Relaxed crystal structures

Cs2ThTe3 (C2/m), relaxed in r2SCAN+rVV10:
{"group": "C2/m", "cell": {"a": 8.427, "b": 14.518, "c": 9.257, "beta": 107.7}, "sites": [["Cs", "2a", 0, 0, 0], ["Cs", "2d", 0, 0.5, 0.5], ["Cs", "4g", 0, 0.3529, 0], ["Th", "4h", 0, 0.1687, 0.5], ["Te", "4i", 0.1848, 0, 0.6958], ["Te", "8j", 0.2379, 0.1919, 0.2944]]}

Cs4ZrTe4 (P42/nmc), relaxed in r2SCAN+rVV10:
{"group": "P4_2/nmc", "origin": 2, "cell": {"a": 10.675, "c": 8.029}, "sites": [["Cs", "8g", 0.25, 0.0292, 0.5884], ["Zr", "2a", 0.75, 0.25, 0.75], ["Te", "8g", 0.25, 0.5364, 0.0599]]}

Cs4ZrTe4 (P-1), relaxed in r2SCAN+rVV10:
{"group": "P-1", "cell": {"a": 9.475, "b": 7.969, "c": 12.182, "alpha": 98.52, "beta": 93.81, "gamma": 70.93}, "sites": [["Zr", "2i", 0.7417, 0.6912, 0.2623], ["Te", "2i", 0.6928, 0.5666, 0.4475], ["Te", "2i", -0.0103, 0.8001, 0.3047], ["Te", "2i", 0.4839, 0.9666, 0.2235], ["Te", "2i", 0.8001, 0.421, 0.0874], ["Cs", "2i", 1.0663, 0.2559, 0.3428], ["Cs", "2i", 0.3184, 0.8767, 0.5004], ["Cs", "2i", 0.3924, 0.4866, 0.1998], ["Cs", "2i", 0.1948, 0.0736, -0.0154]]}

Cs4ZrTe4 (C2/c), relaxed in r2SCAN:
{"group": "C2/c", "cell": {"a": 16.88, "b": 8.004, "c": 15.486, "beta": 115.58}, "sites": [["Cs", "8f", 0.1388, 0.0487, 0.4615], ["Cs", "8f", 0.1391, 0.392, 0.1627], ["Zr", "4e", 0, 0.7182, 0.25], ["Te", "8f", 0.1044, 0.088, 0.6941], ["Te", "8f", 0.1094, 0.4753, 0.9008]]}

Cs4ZrTe4 (C2/c), relaxed in r2SCAN+rVV10:
{"group": "C2/c", "cell": {"a": 16.453, "b": 7.901, "c": 15.286, "beta": 114.19}, "sites": [["Cs", "8f", 0.1391, 0.0491, 0.4573], ["Cs", "8f", 0.1404, 0.3893, 0.1596], ["Zr", "4e", 0, 0.7174, 0.25], ["Te", "8f", 0.1056, 0.0878, 0.69], ["Te", "8f", 0.1113, 0.4767, 0.8993]]}

CsInTe (Cmcm), relaxed in r2SCAN+rVV10:
{"group": "Cmcm", "cell": {"a": 4.536, "b": 19.719, "c": 5.568}, "sites": [["Cs", "4c", 0, 0.1773, 0.25], ["In", "4c", 0, 0.9744, 0.25], ["Te", "4c", 0, 0.3772, 0.25]]}

CsInTe (Pnma), relaxed in r2SCAN+rVV10:
{"group": "Pnma", "cell": {"a": 8.531, "b": 4.566, "c": 12.854}, "sites": [["Cs", "4c", -0.0229, 0.25, 0.6993], ["In", "4c", 0.845, 0.25, 0.0764], ["Te", "4c", 0.2073, 0.25, 0.076]]}

Cs6CaTe4 (P63mc), relaxed in r2SCAN+rVV10:
{"group": "P6_3mc", "cell": {"a": 12.194, "c": 8.692}, "sites": [["Cs", "6c", 0.1501, 0.8499, 0], ["Cs", "6c", 0.4777, 0.5223, 0.2907], ["Ca", "2b", "1/3", "2/3", 0.6668], ["Te", "2b", "1/3", "2/3", 0.0172], ["Te", "6c", 0.1937, 0.8063, 0.5689]]}

CsNa5Te3 (Cmcm), relaxed in r2SCAN+rVV10:
{"group": "Cmcm", "cell": {"a": 4.979, "b": 16.585, "c": 14.546}, "sites": [["Cs", "4c", 0, 0.1772, 0.25], ["Na", "4a", 0, 0, 0], ["Na", "8f", 0, 0.1923, 0.5624], ["Na", "8f", 0, 0.4563, 0.1411], ["Te", "4c", 0, 0.9036, 0.25], ["Te", "8f", 0, 0.3752, 0.549]]}
